Relaxed point defects in Sr2CuMg2P3 (P63/mmc)

Each is one defect in a periodic cell, named by the atoms that it adds and removes. Nearby atoms may have rearranged, and its site needn't be the most stable one. Unless it was free, the lattice is the bulk crystal's, which may come from another functional.

P in place of one Mg atom (Cu14Mg27P43Sr28, charge +1), relaxed in r2SCAN+rVV10:
112
Lattice="8.4218 7.2935 0 10.5272 -3.6467 0 2.1054 3.6467 -22.8905" pbc="T T T"
Mg 10.551 1.25 -21.934
Mg 4.237 4.833 -21.933
Mg 8.424 4.858 -21.944
Mg 12.779 4.944 -21.874
Mg 16.712 4.949 -21.87
Mg 14.736 8.35 -21.869
Mg 10.492 8.504 -21.932
P 8.402 2.414 -21.207
P 12.667 2.457 -21.207
P 6.318 6.104 -21.205
P 10.552 6.06 -21.207
P 18.921 6.095 -21.199
P 12.637 9.69 -21.203
P 14.739 6.081 -20.766
Sr 12.631 0 -19.217
Sr 6.313 3.629 -19.223
Sr 14.741 3.606 -19.155
Sr 10.534 3.651 -19.222
Sr 8.406 7.296 -19.223
Sr 12.59 7.311 -19.156
Sr 16.869 7.316 -19.152
P 10.539 1.219 -17.154
P 4.212 4.849 -17.156
P 8.421 4.858 -17.175
Cu 14.716 6.083 -17.195
P 10.518 8.512 -17.152
P 6.316 1.23 -17.129
Cu 4.188 2.442 -17.142
Cu 12.608 2.438 -17.141
Cu 8.403 2.45 -17.145
P 16.861 4.849 -17.134
P 12.617 4.853 -17.134
Cu 6.308 6.074 -17.146
Cu 10.492 6.079 -17.147
Cu 18.939 6.08 -17.138
Sr 8.404 -0.007 -15.091
Sr 12.63 0.001 -15.081
Sr 6.309 3.645 -15.082
Sr 10.521 3.646 -15.082
Sr 14.737 3.657 -15.092
Sr 8.415 7.29 -15.081
Sr 12.639 7.286 -15.092
P 4.211 2.43 -13.152
P 8.422 2.432 -13.152
P 12.633 2.432 -13.152
P 6.316 6.078 -13.152
P 10.528 6.079 -13.153
P 18.949 6.079 -13.154
P 14.738 6.078 -13.146
Mg 6.319 1.216 -12.386
Mg 10.528 1.216 -12.387
Mg 14.74 1.217 -12.388
Mg 8.425 4.864 -12.385
Mg 12.635 4.863 -12.385
Mg 16.846 4.863 -12.386
Mg 10.53 8.511 -12.387
Mg 10.525 -1.216 -10.534
Mg 4.208 2.432 -10.532
Mg 8.42 2.43 -10.532
Mg 12.63 2.43 -10.532
Mg 6.315 6.078 -10.531
Mg 10.524 6.079 -10.532
Mg 14.735 6.079 -10.53
P 2.105 1.217 -9.741
P 6.316 1.217 -9.74
P 10.527 1.215 -9.741
P 14.738 1.217 -9.743
P 8.422 4.862 -9.742
P 12.632 4.863 -9.742
P 16.844 4.864 -9.74
Sr 8.427 0.003 -7.834
Sr 12.64 0.007 -7.835
Sr 10.534 3.647 -7.833
Sr 14.743 3.646 -7.833
Sr 6.319 3.652 -7.835
Sr 8.426 7.291 -7.832
Sr 12.639 7.294 -7.835
Cu 2.119 1.205 -5.759
Cu 6.338 1.21 -5.761
Cu 10.547 1.206 -5.751
Cu 14.76 1.211 -5.755
Cu 8.435 4.861 -5.757
Cu 12.652 4.855 -5.753
Cu 16.872 4.853 -5.757
P 10.525 -1.214 -5.734
P 4.212 2.432 -5.739
P 8.418 2.433 -5.738
P 12.632 2.434 -5.736
P 16.843 2.434 -5.737
P 10.525 6.081 -5.738
P 14.739 6.083 -5.739
Sr 4.217 0.011 -3.725
Sr 8.411 -0.001 -3.725
Sr 12.648 -0.017 -3.741
Sr 6.327 3.639 -3.729
Sr 10.508 3.658 -3.743
Sr 14.758 3.662 -3.735
Sr 8.425 7.293 -3.678
P 8.45 -2.377 -1.723
P 2.144 1.169 -1.728
P 6.317 1.206 -1.722
P 10.714 1.319 -1.726
P 14.569 1.329 -1.704
P 12.615 4.655 -1.71
P 8.354 4.846 -1.722
P 12.615 2.43 -1.106
Mg 6.322 -1.245 -0.897
Mg 10.598 -1.227 -0.898
Mg 4.188 2.434 -0.898
Mg 8.43 2.45 -0.898
Mg 16.813 2.495 -0.895
Mg 10.475 6.023 -0.896

P in place of one Cu atom (Cu13Mg28P43Sr28, charge +2), loosely relaxed in r2SCAN+rVV10:
112
Lattice="8.4218 7.2935 0 10.5272 -3.6467 0 2.1054 3.6467 -22.8905" pbc="T T T"
Mg 10.532 1.209 -22.002
Mg 4.22 4.87 -22.004
Mg 8.428 4.865 -21.989
Mg 12.632 4.866 -22.003
Mg 16.844 4.86 -21.981
Mg 10.528 8.517 -21.987
Mg 14.743 8.506 -21.996
P 8.434 2.424 -21.207
P 12.634 2.431 -21.244
P 6.316 6.08 -21.193
P 10.529 6.081 -21.202
P 14.731 6.07 -21.197
P 18.952 6.08 -21.19
P 12.638 9.738 -21.208
Sr 12.644 0.041 -19.315
Sr 6.358 3.63 -19.34
Sr 10.555 3.636 -19.329
Sr 14.682 3.607 -19.29
Sr 8.414 7.297 -19.293
Sr 12.618 7.338 -19.337
Sr 16.816 7.27 -19.322
P 6.331 1.19 -17.169
P 10.456 1.2 -17.172
Cu 4.221 2.444 -17.172
P 12.538 2.393 -17.171
Cu 8.398 2.45 -17.17
P 4.381 4.76 -17.171
P 8.421 4.845 -17.169
P 16.846 4.875 -17.17
P 12.577 5.012 -17.171
Cu 6.31 6.096 -17.169
Cu 10.487 6.094 -17.169
Cu 14.703 6.078 -17.17
Cu 18.952 6.071 -17.169
P 10.558 8.505 -17.167
Sr 14.68 3.604 -15.05
Sr 8.398 -0.024 -15.018
Sr 12.644 0.044 -15.025
Sr 6.355 3.631 -15
Sr 10.555 3.635 -15.011
Sr 8.41 7.296 -15.045
Sr 12.619 7.336 -15.003
P 4.215 2.443 -13.131
P 8.431 2.425 -13.132
P 12.633 2.432 -13.093
P 6.314 6.078 -13.145
P 10.528 6.081 -13.138
P 14.731 6.068 -13.143
P 18.952 6.079 -13.148
Mg 8.427 4.866 -12.35
Mg 16.844 4.858 -12.358
Mg 10.528 8.516 -12.351
Mg 6.32 1.211 -12.342
Mg 10.53 1.208 -12.337
Mg 14.746 1.222 -12.336
Mg 12.632 4.867 -12.335
Mg 10.522 -1.218 -10.5
Mg 4.209 2.433 -10.492
Mg 8.421 2.43 -10.493
Mg 12.628 2.431 -10.479
Mg 6.316 6.079 -10.498
Mg 10.524 6.082 -10.496
Mg 14.735 6.075 -10.497
P 2.104 1.219 -9.727
P 6.316 1.214 -9.727
P 10.523 1.21 -9.717
P 14.741 1.217 -9.719
P 8.423 4.863 -9.729
P 12.631 4.867 -9.716
P 16.842 4.864 -9.73
Sr 8.424 0.003 -7.797
Sr 12.639 0.004 -7.797
Sr 6.32 3.649 -7.799
Sr 10.532 3.648 -7.798
Sr 14.744 3.646 -7.798
Sr 8.426 7.292 -7.8
Sr 12.638 7.298 -7.797
P 10.534 -1.219 -5.723
Cu 2.113 1.218 -5.722
Cu 6.328 1.22 -5.723
Cu 10.536 1.219 -5.722
Cu 14.749 1.218 -5.724
P 4.219 2.427 -5.723
P 8.429 2.428 -5.724
P 12.64 2.427 -5.724
P 16.852 2.425 -5.723
Cu 8.431 4.863 -5.725
Cu 12.643 4.862 -5.726
Cu 16.854 4.862 -5.723
P 10.535 6.074 -5.725
P 14.746 6.073 -5.725
Sr 4.22 0.001 -3.649
Sr 8.424 0.003 -3.649
Sr 12.64 0.006 -3.65
Sr 6.32 3.649 -3.647
Sr 14.741 3.646 -3.648
Sr 10.532 3.65 -3.65
Sr 8.426 7.292 -3.649
P 8.419 -2.435 -1.731
P 2.109 1.217 -1.732
P 6.316 1.216 -1.719
P 10.527 1.221 -1.732
P 14.738 1.216 -1.717
P 8.422 4.864 -1.72
P 12.632 4.861 -1.721
Mg 6.316 -1.216 -0.955
Mg 10.524 -1.215 -0.967
Mg 8.419 2.433 -0.952
Mg 12.631 2.428 -0.952
Mg 10.525 6.081 -0.955
Mg 4.21 2.432 -0.95
Mg 16.84 2.429 -0.949

Sr in place of one Cu atom (Cu13Mg28P42Sr29, charge +1), relaxed in r2SCAN+rVV10:
112
Lattice="8.4218 7.2935 0 10.5272 -3.6467 0 2.1054 3.6467 -22.8905" pbc="T T T"
Mg 8.413 4.873 -22.021
Mg 16.86 4.867 -22.018
Mg 10.527 8.496 -22.022
Mg 14.742 8.509 -22.01
Mg 10.535 1.217 -21.946
Mg 4.211 4.868 -21.946
Mg 12.634 4.859 -21.947
P 8.414 2.436 -21.224
P 6.328 6.084 -21.213
P 10.518 6.087 -21.214
P 14.748 6.082 -21.224
P 18.949 6.065 -21.215
P 12.633 9.713 -21.226
P 12.633 2.432 -21.023
Sr 12.628 -0.182 -19.332
Sr 6.326 3.62 -19.286
Sr 10.375 3.738 -19.337
Sr 14.885 3.732 -19.319
Sr 8.422 7.295 -19.263
Sr 12.644 7.319 -19.284
Sr 16.806 7.291 -19.283
Sr 12.616 2.421 -17.261
P 10.234 1.077 -17.16
P 6.313 1.221 -17.17
Cu 4.22 2.342 -17.166
Cu 8.331 2.471 -17.167
P 4.479 4.711 -17.161
P 16.85 4.827 -17.167
P 8.462 4.871 -17.167
P 12.643 5.161 -17.16
Cu 18.884 6.029 -17.166
Cu 6.394 6.081 -17.167
Cu 10.489 6.15 -17.166
Cu 14.773 6.142 -17.166
P 10.502 8.532 -17.167
Sr 8.42 7.295 -15.07
Sr 12.627 -0.152 -15.016
Sr 8.382 -0.007 -15.05
Sr 6.33 3.619 -15.047
Sr 10.399 3.723 -15.013
Sr 14.863 3.716 -15.029
Sr 12.642 7.324 -15.048
P 12.633 2.433 -13.293
P 4.211 2.421 -13.113
P 8.415 2.435 -13.115
P 6.327 6.083 -13.125
P 10.519 6.084 -13.123
P 14.745 6.081 -13.116
P 18.949 6.067 -13.125
Mg 10.534 1.216 -12.389
Mg 14.738 1.221 -12.39
Mg 12.633 4.859 -12.386
Mg 6.32 1.215 -12.327
Mg 8.414 4.872 -12.321
Mg 16.858 4.866 -12.324
Mg 10.526 8.498 -12.32
Mg 10.529 -1.214 -10.488
Mg 4.209 2.434 -10.484
Mg 8.423 2.43 -10.486
Mg 12.63 2.432 -10.516
Mg 6.309 6.082 -10.486
Mg 10.523 6.073 -10.485
Mg 14.733 6.076 -10.486
P 10.541 1.222 -9.755
P 14.725 1.225 -9.756
P 12.63 4.849 -9.753
P 2.107 1.214 -9.71
P 6.317 1.216 -9.711
P 8.417 4.862 -9.711
P 16.844 4.867 -9.711
Sr 8.431 0.009 -7.781
Sr 12.642 0.013 -7.784
Sr 10.537 3.645 -7.782
Sr 14.737 3.645 -7.781
Sr 6.311 3.653 -7.779
Sr 8.425 7.291 -7.776
Sr 12.642 7.288 -7.779
P 10.527 -1.21 -5.726
Cu 2.125 1.211 -5.727
Cu 6.337 1.211 -5.725
Cu 10.549 1.211 -5.724
Cu 14.756 1.211 -5.72
P 4.207 2.435 -5.727
P 8.423 2.433 -5.727
P 12.632 2.434 -5.72
P 16.842 2.435 -5.723
Cu 8.444 4.854 -5.725
Cu 12.652 4.854 -5.719
Cu 16.865 4.857 -5.728
P 10.528 6.08 -5.721
P 14.739 6.081 -5.723
Sr 4.212 0.006 -3.668
Sr 8.429 -0.001 -3.667
Sr 12.633 0.003 -3.664
Sr 6.32 3.648 -3.676
Sr 10.534 3.64 -3.668
Sr 14.749 3.653 -3.667
Sr 8.426 7.3 -3.667
P 8.436 -2.423 -1.69
P 2.091 1.227 -1.69
P 6.312 1.215 -1.737
P 10.525 1.2 -1.689
P 14.741 1.219 -1.737
P 8.423 4.858 -1.739
P 12.631 4.863 -1.735
Mg 6.316 -1.216 -0.963
Mg 4.204 2.435 -0.962
Mg 8.418 2.425 -0.962
Mg 12.629 2.428 -0.964
Mg 16.847 2.434 -0.962
Mg 10.523 6.081 -0.963
Mg 10.524 -1.215 -0.93

Mg in place of one Cu atom (Cu13Mg29P42Sr28, charge +1), relaxed in r2SCAN+rVV10:
112
Lattice="8.4218 7.2935 0 10.5272 -3.6467 0 2.1054 3.6467 -22.8905" pbc="T T T"
Mg 10.531 1.217 -21.966
Mg 4.213 4.863 -21.968
Mg 8.418 4.868 -21.998
Mg 12.636 4.862 -21.968
Mg 16.853 4.867 -21.996
Mg 10.53 8.503 -21.997
Mg 14.741 8.51 -21.992
P 8.416 2.433 -21.201
P 6.322 6.08 -21.2
P 10.524 6.082 -21.201
P 14.743 6.084 -21.203
P 18.949 6.073 -21.2
P 12.636 9.718 -21.201
P 12.635 2.431 -21.116
Sr 12.627 -0.101 -19.314
Sr 6.315 3.639 -19.271
Sr 10.438 3.695 -19.316
Sr 14.82 3.696 -19.314
Sr 8.416 7.294 -19.263
Sr 12.633 7.3 -19.27
Sr 16.83 7.293 -19.268
P 6.318 1.212 -17.17
P 10.464 1.185 -17.169
Cu 4.198 2.401 -17.17
Mg 12.627 2.429 -17.171
Cu 8.381 2.456 -17.17
P 4.27 4.821 -17.17
P 8.42 4.862 -17.169
P 12.632 4.931 -17.17
P 16.851 4.858 -17.169
Cu 6.318 6.096 -17.169
Cu 10.494 6.101 -17.169
Cu 14.738 6.101 -17.169
Cu 18.925 6.067 -17.168
P 10.523 8.505 -17.167
Sr 8.409 0 -15.072
Sr 6.311 3.638 -15.07
Sr 8.413 7.292 -15.076
Sr 12.635 7.299 -15.07
Sr 12.628 -0.1 -15.025
Sr 10.439 3.695 -15.024
Sr 14.823 3.695 -15.026
P 12.637 2.432 -13.222
P 4.214 2.424 -13.137
P 8.413 2.432 -13.138
P 6.323 6.078 -13.138
P 10.523 6.084 -13.139
P 14.744 6.082 -13.137
P 18.949 6.071 -13.139
Mg 10.531 1.217 -12.373
Mg 14.741 1.215 -12.372
Mg 12.635 4.863 -12.371
Mg 6.318 1.215 -12.345
Mg 8.419 4.867 -12.341
Mg 16.854 4.866 -12.342
Mg 10.53 8.503 -12.34
Mg 10.528 -1.213 -10.493
Mg 4.209 2.432 -10.492
Mg 8.42 2.43 -10.493
Mg 12.63 2.432 -10.514
Mg 6.311 6.079 -10.491
Mg 10.527 6.076 -10.492
Mg 14.735 6.079 -10.493
P 2.107 1.215 -9.726
P 6.317 1.216 -9.726
P 10.534 1.22 -9.747
P 14.73 1.221 -9.748
P 8.421 4.863 -9.728
P 12.633 4.856 -9.746
P 16.844 4.865 -9.727
Sr 8.427 0.008 -7.787
Sr 12.641 0.008 -7.789
Sr 10.537 3.648 -7.788
Sr 14.741 3.645 -7.787
Sr 6.315 3.65 -7.786
Sr 8.427 7.291 -7.784
Sr 12.642 7.293 -7.785
P 10.528 -1.211 -5.725
Cu 2.126 1.211 -5.725
Cu 6.338 1.211 -5.724
Cu 10.55 1.211 -5.724
Cu 14.758 1.209 -5.722
P 4.209 2.435 -5.725
P 8.423 2.434 -5.727
P 12.633 2.434 -5.723
P 16.843 2.433 -5.724
Cu 8.444 4.854 -5.725
Cu 12.653 4.854 -5.722
Cu 16.866 4.856 -5.726
P 10.528 6.081 -5.723
P 14.739 6.081 -5.724
Sr 4.216 0.004 -3.66
Sr 8.426 0.002 -3.659
Sr 12.637 0.004 -3.658
Sr 6.321 3.648 -3.665
Sr 10.535 3.645 -3.66
Sr 14.745 3.65 -3.659
Sr 8.426 7.295 -3.659
P 8.428 -2.425 -1.701
P 2.097 1.219 -1.703
P 6.314 1.217 -1.721
P 10.527 1.208 -1.702
P 14.74 1.216 -1.719
P 8.422 4.86 -1.721
P 12.631 4.863 -1.721
Mg 6.314 -1.216 -0.955
Mg 4.204 2.431 -0.956
Mg 8.421 2.427 -0.957
Mg 12.63 2.43 -0.957
Mg 16.844 2.435 -0.956
Mg 10.525 6.079 -0.955
Mg 10.525 -1.215 -0.934

Cu in place of one Sr atom (Cu15Mg28P42Sr27, charge -1), relaxed in r2SCAN+rVV10:
112
Lattice="8.4218 7.2935 0 10.5272 -3.6467 0 2.1054 3.6467 -22.8905" pbc="T T T"
Mg 10.469 1.246 -21.966
Mg 4.267 4.895 -21.966
Mg 10.536 8.441 -21.966
Mg 12.655 4.82 -21.94
Mg 8.424 4.864 -21.929
Mg 16.877 4.9 -21.94
Mg 14.696 8.516 -21.939
P 8.382 2.437 -21.179
P 12.626 2.354 -21.195
P 10.547 6.038 -21.179
P 6.338 6.112 -21.177
P 14.739 6.081 -21.168
P 19.023 6.11 -21.198
P 12.569 9.757 -21.199
Cu 12.635 0.008 -20.883
Sr 10.542 3.577 -19.197
Sr 14.711 3.584 -19.206
Sr 6.238 3.66 -19.202
Sr 8.467 7.344 -19.201
Sr 12.586 7.344 -19.203
Sr 16.901 7.303 -19.206
P 6.306 1.215 -17.188
Cu 12.617 2.357 -17.188
Cu 4.11 2.482 -17.193
P 12.635 4.85 -17.182
P 8.418 4.859 -17.173
P 16.853 4.867 -17.186
Cu 6.3 6.096 -17.15
Cu 14.716 6.082 -17.195
Cu 18.996 6.125 -17.189
P 10.505 1.229 -17.082
Cu 8.395 2.436 -17.15
P 4.23 4.875 -17.094
Cu 10.504 6.076 -17.149
P 10.522 8.481 -17.088
Sr 8.426 -0.008 -15.116
Sr 12.629 0 -15.139
Sr 6.293 3.642 -15.111
Sr 10.535 3.636 -15.109
Sr 14.724 3.638 -15.113
Sr 8.417 7.305 -15.105
Sr 12.629 7.306 -15.117
P 4.212 2.429 -13.128
P 8.42 2.431 -13.135
P 12.633 2.433 -13.126
P 6.317 6.079 -13.132
P 10.53 6.078 -13.133
P 14.738 6.077 -13.138
P 18.948 6.077 -13.128
Mg 6.32 1.215 -12.378
Mg 10.53 1.215 -12.381
Mg 14.739 1.215 -12.382
Mg 8.425 4.863 -12.382
Mg 12.635 4.864 -12.376
Mg 16.845 4.863 -12.377
Mg 10.53 8.512 -12.38
Mg 10.524 -1.216 -10.514
Mg 4.209 2.43 -10.512
Mg 8.42 2.43 -10.515
Mg 12.63 2.431 -10.512
Mg 6.315 6.078 -10.513
Mg 10.525 6.079 -10.514
Mg 14.735 6.079 -10.514
P 2.104 1.216 -9.721
P 6.318 1.216 -9.722
P 10.527 1.215 -9.721
P 14.739 1.216 -9.723
P 8.422 4.862 -9.725
P 12.633 4.865 -9.722
P 16.841 4.864 -9.721
Sr 8.426 0.004 -7.795
Sr 12.642 0.005 -7.797
Sr 10.533 3.648 -7.797
Sr 14.744 3.646 -7.795
Sr 6.32 3.65 -7.796
Sr 8.426 7.291 -7.796
Sr 12.639 7.298 -7.795
P 10.528 -1.211 -5.717
Cu 2.126 1.211 -5.717
Cu 6.338 1.211 -5.72
Cu 10.55 1.21 -5.72
Cu 14.759 1.209 -5.72
P 4.21 2.436 -5.719
P 8.422 2.433 -5.721
P 12.633 2.435 -5.719
P 16.843 2.434 -5.717
Cu 8.444 4.853 -5.719
Cu 12.651 4.855 -5.721
Cu 16.865 4.855 -5.718
P 10.527 6.081 -5.717
P 14.737 6.082 -5.718
Sr 4.218 0.003 -3.645
Sr 8.425 0.002 -3.645
Sr 12.645 0.009 -3.642
Sr 6.322 3.648 -3.646
Sr 10.535 3.642 -3.643
Sr 14.739 3.65 -3.642
Sr 8.427 7.293 -3.649
P 8.407 -2.423 -1.721
P 2.119 1.225 -1.721
P 6.315 1.216 -1.703
P 10.537 1.202 -1.701
P 14.747 1.231 -1.7
P 8.424 4.843 -1.723
P 12.617 4.862 -1.701
Mg 6.286 -1.211 -0.924
Mg 10.523 -1.24 -0.925
Mg 8.43 2.403 -0.924
Mg 12.631 2.431 -0.908
Mg 16.866 2.441 -0.927
Mg 4.225 2.454 -0.925
Mg 10.505 6.089 -0.927

Cu in place of one Mg atom (Cu15Mg27P42Sr28, charge -1), relaxed in r2SCAN+rVV10:
112
Lattice="8.4218 7.2935 0 10.5272 -3.6467 0 2.1054 3.6467 -22.8905" pbc="T T T"
Mg 10.537 1.226 -21.973
Mg 4.218 4.852 -21.973
Mg 8.425 4.864 -21.975
Mg 12.769 4.938 -22.016
Mg 16.713 4.941 -22.014
Mg 14.742 8.357 -22.012
Mg 10.517 8.511 -21.973
P 8.41 2.42 -21.202
P 12.648 2.449 -21.201
P 6.313 6.096 -21.202
P 10.546 6.072 -21.202
P 18.926 6.082 -21.201
P 12.641 9.704 -21.202
P 14.737 6.078 -20.975
Sr 12.629 -0.002 -19.273
Sr 6.308 3.626 -19.283
Sr 10.537 3.653 -19.283
Sr 8.404 7.301 -19.284
Sr 14.735 3.631 -19.241
Sr 12.614 7.3 -19.243
Sr 16.846 7.301 -19.241
P 10.533 1.216 -17.165
Cu 4.187 2.441 -17.17
Cu 8.405 2.448 -17.175
Cu 12.608 2.438 -17.169
P 4.211 4.853 -17.164
P 8.421 4.859 -17.179
Cu 6.301 6.076 -17.175
Cu 10.496 6.082 -17.176
Cu 14.716 6.083 -17.185
Cu 18.934 6.082 -17.17
P 10.522 8.508 -17.162
P 6.317 1.222 -17.143
P 12.624 4.855 -17.146
P 16.854 4.852 -17.146
Sr 8.414 -0.002 -15.107
Sr 12.63 0.001 -15.103
Sr 6.309 3.645 -15.104
Sr 10.522 3.645 -15.105
Sr 14.736 3.645 -15.107
Sr 8.415 7.29 -15.104
Sr 12.631 7.29 -15.108
P 4.211 2.43 -13.147
P 8.422 2.433 -13.146
P 12.632 2.43 -13.144
P 6.317 6.078 -13.146
P 10.528 6.077 -13.147
P 14.739 6.077 -13.145
P 18.951 6.077 -13.148
Mg 6.319 1.216 -12.373
Mg 10.528 1.215 -12.373
Mg 14.741 1.216 -12.374
Mg 8.424 4.864 -12.372
Mg 12.635 4.862 -12.372
Mg 16.847 4.863 -12.373
Mg 10.531 8.508 -12.373
Mg 10.524 -1.217 -10.507
Mg 4.209 2.43 -10.506
Mg 8.419 2.431 -10.506
Mg 12.63 2.43 -10.503
Mg 6.314 6.078 -10.506
Mg 10.525 6.078 -10.507
Mg 14.736 6.079 -10.506
P 2.105 1.216 -9.733
P 6.316 1.216 -9.733
P 10.526 1.214 -9.734
P 14.74 1.214 -9.735
P 8.422 4.863 -9.734
P 12.633 4.864 -9.734
P 16.843 4.863 -9.732
Sr 8.425 0.004 -7.773
Sr 12.641 0.005 -7.779
Sr 6.319 3.649 -7.773
Sr 10.532 3.648 -7.778
Sr 14.742 3.646 -7.778
Sr 8.426 7.291 -7.773
Sr 12.638 7.296 -7.774
P 10.528 -1.212 -5.721
Cu 2.128 1.212 -5.704
Cu 6.338 1.21 -5.702
Cu 10.553 1.212 -5.715
Cu 14.755 1.212 -5.714
P 4.209 2.432 -5.719
P 8.42 2.436 -5.72
P 12.632 2.434 -5.747
P 16.842 2.434 -5.718
Cu 8.445 4.849 -5.701
Cu 12.653 4.85 -5.714
Cu 16.859 4.855 -5.703
P 10.526 6.079 -5.72
P 14.74 6.081 -5.718
Sr 4.218 -0.024 -3.62
Sr 8.449 0.016 -3.622
Sr 12.643 0.029 -3.607
Sr 10.555 3.632 -3.609
Sr 14.718 3.635 -3.607
Sr 6.298 3.66 -3.62
Sr 8.428 7.293 -3.627
P 8.423 -2.418 -1.711
P 2.111 1.207 -1.713
P 6.317 1.217 -1.712
P 10.595 1.249 -1.71
P 14.675 1.253 -1.707
P 12.629 4.786 -1.706
P 8.41 4.862 -1.714
Cu 12.627 2.438 -1.271
Mg 6.284 -1.234 -0.936
Mg 10.535 -1.185 -0.935
Mg 8.45 2.415 -0.937
Mg 16.808 2.425 -0.937
Mg 4.207 2.465 -0.937
Mg 10.545 6.054 -0.936
